Relaxed structures from a DFT study of the etch step *HfCl2 + HCl(g) → *HfCl2-Cl + H (on 1 O) (HCl splitting its H-Cl bond) on chlorinated monoclinic HfO2(-111), with 2.3 terminal Cl and 6.9 bridging Cl per nm²

They can include metastable forms and reference structures, such as a clean host or a free molecule. Learned potentials proposed many of the starting structures, and made any amorphous part.

A slab (Cl24Hf36O60), relaxed in r2SCAN+rVV10 with the first 42 atoms held:
120
Lattice="11.8704 0 0 -4.9449 11.0328 0 0 0 27.5" pbc="T T F"
Cl 4.511 2.11 6
Cl -1.092 5.788 6.001
Cl 5.171 9.465 6
Cl -0.351 2.509 6.469
Cl 5.913 6.187 6.468
Cl 0.31 9.863 6.469
Cl 7.944 3.608 6.684
Cl 2.34 7.286 6.684
Cl -3.265 10.963 6.684
Cl 7.888 0.628 6.99
Cl 2.283 4.305 6.99
Cl -3.322 7.982 6.99
O 10.39 0.469 8.192
Hf 9.594 2.335 8.177
O 4.785 4.146 8.191
Hf 3.989 6.012 8.177
O -0.821 7.824 8.192
Hf -1.616 9.69 8.177
Hf 3.752 2.41 8.281
Hf -1.853 6.087 8.281
Hf 4.413 9.765 8.281
O 4.139 0.48 8.472
O -1.466 4.158 8.473
O 4.799 7.835 8.473
Hf 6.124 0.074 8.667
Hf 0.519 3.752 8.666
Hf 6.784 7.429 8.666
O 1.78 2.051 8.759
O 8.045 5.729 8.76
O 2.44 9.406 8.759
Hf 0.452 0.42 8.874
Hf 6.717 4.098 8.874
Hf 1.112 7.775 8.874
O 5.896 2.092 9.122
O 0.29 5.77 9.121
O 6.556 9.447 9.121
O -0.585 2.196 9.509
O 5.681 5.873 9.509
O 0.076 9.551 9.509
O 8.383 2.891 9.671
O 2.777 6.569 9.671
O -2.828 10.246 9.671
O 3.759 2.921 10.388
O -1.845 6.599 10.388
O 4.42 10.276 10.388
O 6.624 0.19 10.748
O 1.019 3.868 10.748
O 7.284 7.545 10.748
O 0.23 0.289 10.985
O 6.495 3.967 10.985
O 0.89 7.644 10.986
Hf 5.438 2.032 11.284
Hf -0.167 5.71 11.284
Hf 6.098 9.387 11.284
O 4.192 0.409 11.452
O -1.413 4.087 11.451
O 4.852 7.764 11.451
Hf -0.273 2.315 11.622
Hf 5.993 5.993 11.622
Hf 0.388 9.67 11.622
Hf 8.528 3.477 11.667
Hf 2.922 7.154 11.667
Hf -2.683 10.832 11.667
O 9.672 1.691 11.827
O 4.067 5.369 11.828
O -1.538 9.047 11.828
Hf 8.429 0.062 11.982
Hf 2.825 3.739 11.982
Hf -2.781 7.417 11.982
O 1.755 1.82 12.296
O 8.02 5.497 12.296
O 2.415 9.175 12.296
O 7.238 1.908 12.517
O 1.633 5.586 12.517
O -3.972 9.263 12.517
O 4.497 2.843 12.884
O -1.108 6.522 12.884
O 5.157 10.199 12.883
O -0.122 2.905 13.642
O 6.143 6.582 13.642
O 0.538 10.26 13.642
O 8.844 3.585 13.751
O 3.239 7.263 13.751
O -2.366 10.94 13.751
O 7.975 0.001 14.146
O 2.37 3.678 14.146
O -3.235 7.356 14.146
Hf 1.547 1.677 14.412
Hf 7.812 5.355 14.412
Hf 2.207 9.032 14.412
O 0.207 0.058 14.508
O 6.473 3.736 14.509
O 0.868 7.413 14.508
Hf 7.731 2.022 14.572
Hf 2.126 5.7 14.572
Hf -3.479 9.377 14.572
O 9.716 1.623 14.808
O 4.111 5.3 14.808
O -1.494 8.978 14.808
Hf 4.499 3.369 14.992
Hf -1.106 7.047 14.992
Hf 5.16 10.724 14.992
O 3.464 1.628 15.111
Hf -1.354 3.443 15.136
O -2.141 5.306 15.112
Hf 4.912 7.121 15.136
O 4.124 8.983 15.112
Hf -0.693 10.798 15.136
Cl 5.984 1.468 16.267
Cl 0.379 5.146 16.267
Cl 6.645 8.823 16.267
Cl 0.312 2.167 16.606
Cl 6.577 5.844 16.606
Cl 0.973 9.523 16.606
Cl 8.591 3.26 16.81
Cl 2.986 6.937 16.811
Cl -2.619 10.615 16.81
Cl 3.777 3.666 17.285
Cl -1.829 7.342 17.285
Cl 4.437 11.02 17.285

A slab (Cl25HHf36O60), relaxed in r2SCAN+rVV10 with the first 42 atoms held:
122
Lattice="11.8704 0 0 -4.9449 11.0328 0 0 0 27.5" pbc="T T F"
Cl 4.511 2.11 6
Cl -1.092 5.788 6.001
Cl 5.171 9.465 6
Cl -0.351 2.509 6.469
Cl 5.913 6.187 6.468
Cl 0.31 9.863 6.469
Cl 7.944 3.608 6.684
Cl 2.34 7.286 6.684
Cl -3.265 10.963 6.684
Cl 7.888 0.628 6.99
Cl 2.283 4.305 6.99
Cl -3.322 7.982 6.99
O 10.39 0.469 8.192
Hf 9.594 2.335 8.177
O 4.785 4.146 8.191
Hf 3.989 6.012 8.177
O -0.821 7.824 8.192
Hf -1.616 9.69 8.177
Hf 3.752 2.41 8.281
Hf -1.853 6.087 8.281
Hf 4.413 9.765 8.281
O 4.139 0.48 8.472
O -1.466 4.158 8.473
O 4.799 7.835 8.473
Hf 6.124 0.074 8.667
Hf 0.519 3.752 8.666
Hf 6.784 7.429 8.666
O 1.78 2.051 8.759
O 8.045 5.729 8.76
O 2.44 9.406 8.759
Hf 0.452 0.42 8.874
Hf 6.717 4.098 8.874
Hf 1.112 7.775 8.874
O 5.896 2.092 9.122
O 0.29 5.77 9.121
O 6.556 9.447 9.121
O -0.585 2.196 9.509
O 5.681 5.873 9.509
O 0.076 9.551 9.509
O 8.383 2.891 9.671
O 2.777 6.569 9.671
O -2.828 10.246 9.671
O 3.761 2.921 10.389
O -1.846 6.6 10.388
O 4.42 10.276 10.387
O 6.624 0.19 10.747
O 1.02 3.868 10.747
O 7.283 7.545 10.748
O 0.229 0.29 10.985
O 6.494 3.966 10.986
O 0.89 7.644 10.986
Hf 5.441 2.03 11.281
Hf -0.169 5.712 11.284
Hf 6.099 9.387 11.283
O 4.193 0.41 11.45
O -1.413 4.087 11.449
O 4.851 7.763 11.451
Hf -0.273 2.315 11.623
Hf 5.992 5.993 11.623
Hf 0.387 9.671 11.625
Hf 8.528 3.479 11.666
Hf 2.922 7.154 11.668
Hf -2.683 10.833 11.667
O 9.672 1.692 11.828
O 4.066 5.366 11.832
O -1.537 9.048 11.828
Hf 8.431 0.061 11.98
Hf 2.82 3.738 11.978
Hf -2.781 7.419 11.982
O 1.755 1.82 12.295
O 8.02 5.499 12.294
O 2.414 9.174 12.297
O 7.239 1.91 12.513
O 1.632 5.585 12.517
O -3.97 9.266 12.514
O 4.496 2.837 12.887
O -1.109 6.522 12.883
O 5.157 10.198 12.881
O -0.119 2.908 13.642
O 6.139 6.579 13.643
O 0.535 10.263 13.645
O 8.848 3.589 13.748
O 3.24 7.258 13.752
O -2.362 10.947 13.751
O 7.977 0.002 14.143
O 2.375 3.677 14.144
O -3.236 7.357 14.145
Hf 1.546 1.675 14.414
Hf 7.814 5.357 14.412
Hf 2.205 9.034 14.415
O 0.205 0.06 14.5
O 6.474 3.74 14.495
O 0.868 7.413 14.508
Hf 7.737 2.024 14.566
Hf 2.126 5.7 14.57
Hf -3.478 9.38 14.572
O 9.72 1.624 14.803
O 4.109 5.294 14.829
O -1.492 8.978 14.802
Hf 4.504 3.363 14.969
Hf -1.105 7.049 14.994
Hf 5.159 10.725 14.99
O 3.457 1.631 15.14
Hf -1.352 3.445 15.136
O -2.139 5.308 15.114
Hf 4.911 7.121 15.139
O 4.123 8.983 15.107
Hf -0.695 10.798 15.148
Cl 5.989 1.479 16.248
Cl 0.384 5.143 16.267
Cl 6.638 8.819 16.261
Cl 0.312 2.166 16.607
Cl 6.581 5.843 16.606
Cl 0.979 9.533 16.605
Cl 8.589 3.26 16.805
Cl 2.982 6.945 16.811
Cl -2.649 10.598 16.79
Cl 3.783 3.685 17.303
Cl -1.815 7.347 17.286
Cl 4.436 11.023 17.279
H 4.132 1.933 18.685
Cl 4.479 0.858 19.323

A slab (Cl25HHf36O60), relaxed in r2SCAN+rVV10 with the first 42 atoms held:
122
Lattice="11.8704 0 0 -4.9449 11.0328 0 0 0 27.5" pbc="T T F"
Cl 4.511 2.11 6
Cl -1.092 5.788 6.001
Cl 5.171 9.465 6
Cl -0.351 2.509 6.469
Cl 5.913 6.187 6.468
Cl 0.31 9.863 6.469
Cl 7.944 3.608 6.684
Cl 2.34 7.286 6.684
Cl -3.265 10.963 6.684
Cl 7.888 0.628 6.99
Cl 2.283 4.305 6.99
Cl -3.322 7.982 6.99
O 10.39 0.469 8.192
Hf 9.594 2.335 8.177
O 4.785 4.146 8.191
Hf 3.989 6.012 8.177
O -0.821 7.824 8.192
Hf -1.616 9.69 8.177
Hf 3.752 2.41 8.281
Hf -1.853 6.087 8.281
Hf 4.413 9.765 8.281
O 4.139 0.48 8.472
O -1.466 4.158 8.473
O 4.799 7.835 8.473
Hf 6.124 0.074 8.667
Hf 0.519 3.752 8.666
Hf 6.784 7.429 8.666
O 1.78 2.051 8.759
O 8.045 5.729 8.76
O 2.44 9.406 8.759
Hf 0.452 0.42 8.874
Hf 6.717 4.098 8.874
Hf 1.112 7.775 8.874
O 5.896 2.092 9.122
O 0.29 5.77 9.121
O 6.556 9.447 9.121
O -0.585 2.196 9.509
O 5.681 5.873 9.509
O 0.076 9.551 9.509
O 8.383 2.891 9.671
O 2.777 6.569 9.671
O -2.828 10.246 9.671
O 3.761 2.921 10.389
O -1.846 6.599 10.388
O 4.419 10.275 10.389
O 6.624 0.19 10.747
O 1.019 3.868 10.746
O 7.284 7.545 10.748
O 0.23 0.289 10.985
O 6.495 3.966 10.986
O 0.89 7.645 10.985
Hf 5.441 2.03 11.281
Hf -0.169 5.711 11.284
Hf 6.098 9.388 11.284
O 4.193 0.41 11.452
O -1.413 4.087 11.451
O 4.852 7.764 11.453
Hf -0.274 2.315 11.622
Hf 5.993 5.993 11.624
Hf 0.388 9.67 11.623
Hf 8.527 3.477 11.668
Hf 2.923 7.155 11.668
Hf -2.682 10.832 11.667
O 9.672 1.692 11.825
O 4.067 5.368 11.83
O -1.538 9.047 11.827
Hf 8.43 0.062 11.983
Hf 2.819 3.74 11.977
Hf -2.781 7.418 11.982
O 1.756 1.819 12.293
O 8.02 5.498 12.297
O 2.416 9.174 12.298
O 7.238 1.907 12.517
O 1.632 5.587 12.516
O -3.972 9.263 12.518
O 4.498 2.845 12.883
O -1.108 6.524 12.883
O 5.158 10.201 12.883
O -0.12 2.904 13.639
O 6.141 6.579 13.645
O 0.538 10.26 13.642
O 8.845 3.585 13.749
O 3.241 7.258 13.752
O -2.366 10.94 13.75
O 7.974 0.001 14.149
O 2.372 3.679 14.139
O -3.236 7.356 14.147
Hf 1.546 1.676 14.41
Hf 7.814 5.354 14.414
Hf 2.209 9.032 14.414
O 0.209 0.055 14.509
O 6.473 3.735 14.498
O 0.869 7.414 14.51
Hf 7.735 2.021 14.576
Hf 2.126 5.7 14.572
Hf -3.478 9.377 14.574
O 9.721 1.621 14.796
O 4.11 5.296 14.822
O -1.492 8.979 14.806
Hf 4.503 3.365 14.966
Hf -1.104 7.048 14.993
Hf 5.162 10.724 14.994
O 3.463 1.63 15.11
Hf -1.353 3.443 15.134
O -2.137 5.307 15.108
Hf 4.913 7.119 15.14
O 4.129 8.982 15.107
Hf -0.692 10.799 15.137
Cl 5.974 1.489 16.27
Cl 0.38 5.145 16.266
Cl 6.647 8.817 16.271
Cl 0.31 2.165 16.604
Cl 6.57 5.832 16.612
Cl 0.978 9.537 16.605
Cl 8.593 3.259 16.796
Cl 2.981 6.947 16.809
Cl -2.618 10.616 16.809
Cl 3.698 3.662 17.276
Cl -1.827 7.344 17.283
Cl 4.433 11.025 17.279
H 5.275 3.318 18.873
Cl 6.277 3.011 19.631

A slab (Cl25HHf36O60), relaxed in r2SCAN+rVV10 with the first 42 atoms held:
122
Lattice="11.8704 0 0 -4.9449 11.0328 0 0 0 27.5" pbc="T T F"
Cl 4.511 2.11 6
Cl -1.092 5.788 6.001
Cl 5.171 9.465 6
Cl -0.351 2.509 6.469
Cl 5.913 6.187 6.468
Cl 0.31 9.863 6.469
Cl 7.944 3.608 6.684
Cl 2.34 7.286 6.684
Cl -3.265 10.963 6.684
Cl 7.888 0.628 6.99
Cl 2.283 4.305 6.99
Cl -3.322 7.982 6.99
O 10.39 0.469 8.192
Hf 9.594 2.335 8.177
O 4.785 4.146 8.191
Hf 3.989 6.012 8.177
O -0.821 7.824 8.192
Hf -1.616 9.69 8.177
Hf 3.752 2.41 8.281
Hf -1.853 6.087 8.281
Hf 4.413 9.765 8.281
O 4.139 0.48 8.472
O -1.466 4.158 8.473
O 4.799 7.835 8.473
Hf 6.124 0.074 8.667
Hf 0.519 3.752 8.666
Hf 6.784 7.429 8.666
O 1.78 2.051 8.759
O 8.045 5.729 8.76
O 2.44 9.406 8.759
Hf 0.452 0.42 8.874
Hf 6.717 4.098 8.874
Hf 1.112 7.775 8.874
O 5.896 2.092 9.122
O 0.29 5.77 9.121
O 6.556 9.447 9.121
O -0.585 2.196 9.509
O 5.681 5.873 9.509
O 0.076 9.551 9.509
O 8.383 2.891 9.671
O 2.777 6.569 9.671
O -2.828 10.246 9.671
O 3.761 2.921 10.389
O -1.846 6.599 10.388
O 4.419 10.275 10.389
O 6.624 0.19 10.747
O 1.019 3.868 10.747
O 7.283 7.545 10.748
O 0.23 0.289 10.985
O 6.495 3.966 10.986
O 0.89 7.645 10.985
Hf 5.441 2.03 11.281
Hf -0.169 5.711 11.284
Hf 6.098 9.388 11.284
O 4.193 0.41 11.452
O -1.413 4.087 11.451
O 4.852 7.764 11.453
Hf -0.274 2.315 11.622
Hf 5.993 5.993 11.624
Hf 0.388 9.67 11.623
Hf 8.527 3.477 11.668
Hf 2.923 7.155 11.668
Hf -2.682 10.832 11.667
O 9.672 1.692 11.826
O 4.067 5.367 11.831
O -1.538 9.047 11.828
Hf 8.43 0.062 11.983
Hf 2.82 3.74 11.977
Hf -2.781 7.418 11.983
O 1.756 1.819 12.294
O 8.02 5.498 12.297
O 2.416 9.174 12.297
O 7.239 1.907 12.516
O 1.632 5.587 12.516
O -3.971 9.263 12.518
O 4.497 2.843 12.884
O -1.108 6.523 12.883
O 5.158 10.2 12.883
O -0.12 2.904 13.64
O 6.14 6.579 13.645
O 0.538 10.261 13.642
O 8.845 3.586 13.748
O 3.24 7.258 13.752
O -2.366 10.941 13.751
O 7.974 0.001 14.147
O 2.372 3.679 14.14
O -3.237 7.356 14.147
Hf 1.545 1.676 14.411
Hf 7.814 5.354 14.414
Hf 2.209 9.032 14.414
O 0.209 0.056 14.509
O 6.473 3.736 14.497
O 0.869 7.414 14.509
Hf 7.735 2.021 14.575
Hf 2.126 5.7 14.571
Hf -3.478 9.377 14.574
O 9.721 1.621 14.796
O 4.11 5.296 14.823
O -1.492 8.979 14.805
Hf 4.503 3.365 14.967
Hf -1.104 7.048 14.994
Hf 5.161 10.724 14.994
O 3.462 1.63 15.113
Hf -1.353 3.443 15.135
O -2.138 5.307 15.109
Hf 4.913 7.119 15.141
O 4.128 8.982 15.108
Hf -0.693 10.799 15.137
Cl 5.975 1.486 16.267
Cl 0.381 5.144 16.267
Cl 6.646 8.818 16.27
Cl 0.31 2.165 16.604
Cl 6.572 5.833 16.611
Cl 0.978 9.535 16.605
Cl 8.59 3.258 16.797
Cl 2.981 6.947 16.81
Cl -2.618 10.614 16.81
Cl 3.713 3.664 17.281
Cl -1.825 7.345 17.283
Cl 4.431 11.025 17.279
H 5.258 3.212 18.903
Cl 6.243 2.843 19.656

A slab (Cl25HHf36O60), relaxed in r2SCAN+rVV10 with the first 42 atoms held:
122
Lattice="11.8704 0 0 -4.9449 11.0328 0 0 0 27.5" pbc="T T F"
Cl 4.511 2.11 6
Cl -1.092 5.788 6.001
Cl 5.171 9.465 6
Cl -0.351 2.509 6.469
Cl 5.913 6.187 6.468
Cl 0.31 9.863 6.469
Cl 7.944 3.608 6.684
Cl 2.34 7.286 6.684
Cl -3.265 10.963 6.684
Cl 7.888 0.628 6.99
Cl 2.283 4.305 6.99
Cl -3.322 7.982 6.99
O 10.39 0.469 8.192
Hf 9.594 2.335 8.177
O 4.785 4.146 8.191
Hf 3.989 6.012 8.177
O -0.821 7.824 8.192
Hf -1.616 9.69 8.177
Hf 3.752 2.41 8.281
Hf -1.853 6.087 8.281
Hf 4.413 9.765 8.281
O 4.139 0.48 8.472
O -1.466 4.158 8.473
O 4.799 7.835 8.473
Hf 6.124 0.074 8.667
Hf 0.519 3.752 8.666
Hf 6.784 7.429 8.666
O 1.78 2.051 8.759
O 8.045 5.729 8.76
O 2.44 9.406 8.759
Hf 0.452 0.42 8.874
Hf 6.717 4.098 8.874
Hf 1.112 7.775 8.874
O 5.896 2.092 9.122
O 0.29 5.77 9.121
O 6.556 9.447 9.121
O -0.585 2.196 9.509
O 5.681 5.873 9.509
O 0.076 9.551 9.509
O 8.383 2.891 9.671
O 2.777 6.569 9.671
O -2.828 10.246 9.671
O 3.762 2.913 10.427
O -1.877 6.604 10.404
O 4.418 10.258 10.412
O 6.62 0.115 10.697
O 0.971 3.885 10.736
O 7.278 7.528 10.784
O 0.239 0.287 10.98
O 6.5 3.972 10.964
O 0.894 7.659 10.978
Hf 5.523 1.954 11.138
Hf -0.227 5.724 11.286
Hf 6.093 9.391 11.275
O 4.228 0.429 11.507
O -1.436 4.077 11.546
O 4.878 7.751 11.531
Hf -0.292 2.292 11.632
Hf 5.982 5.962 11.648
Hf 0.391 9.633 11.644
Hf 2.921 7.158 11.677
Hf -2.674 10.851 11.669
Hf 8.485 3.406 11.779
O 4.027 5.369 11.775
O -1.556 9.061 11.811
O 9.683 1.666 11.861
Hf 2.679 3.817 11.914
Hf 8.396 0.089 12.039
Hf -2.809 7.437 12.027
O 1.782 1.844 12.256
O 7.204 1.842 12.328
O 2.467 9.146 12.349
O 8.008 5.44 12.391
O 1.597 5.647 12.477
O -3.942 9.312 12.538
O -1.109 6.59 12.884
O 5.212 10.243 12.878
Cl 4.752 3.088 13.189
O -0.152 2.815 13.634
O 0.543 10.117 13.623
O 6.061 6.361 13.735
O 2.663 0.035 13.79
O 3.281 7.131 13.794
H 6.098 1.155 13.928
O 8.683 3.401 13.941
O 2.179 3.737 14
O 8.067 0.04 14.173
O -3.291 7.396 14.178
Hf 1.605 1.762 14.433
O 0.269 0.103 14.494
Hf 7.796 5.274 14.5
O 0.888 7.41 14.549
Hf 2.23 9.008 14.453
Hf 2.133 5.649 14.606
Hf -3.435 9.429 14.616
O -1.464 9.024 14.789
O 5.902 1.248 14.879
Hf 5.2 10.7 14.876
O -2.117 5.307 14.987
Hf -1.102 7.086 14.978
O 4.202 8.926 15.038
O 9.81 1.604 15.058
Hf -1.326 3.442 15.112
Hf -0.659 10.914 15.128
O 6.64 3.695 15.214
O 4.056 5.124 15.205
Hf 4.887 7.02 15.229
O 3.456 1.822 15.422
Hf 7.801 1.914 15.471
Hf 4.722 3.316 15.929
Cl 0.355 5.172 16.289
Cl 6.613 8.973 16.31
Cl 0.43 2.208 16.611
Cl 0.946 9.72 16.613
Cl 6.624 6.01 16.78
Cl 2.892 7.116 16.831
Cl -2.543 10.599 16.833
Cl 8.812 0.08 17.117
Cl 9.047 3.442 17.173
Cl -1.88 7.329 17.255
Cl 6.164 1.993 17.542
Cl 3.545 3.872 17.902
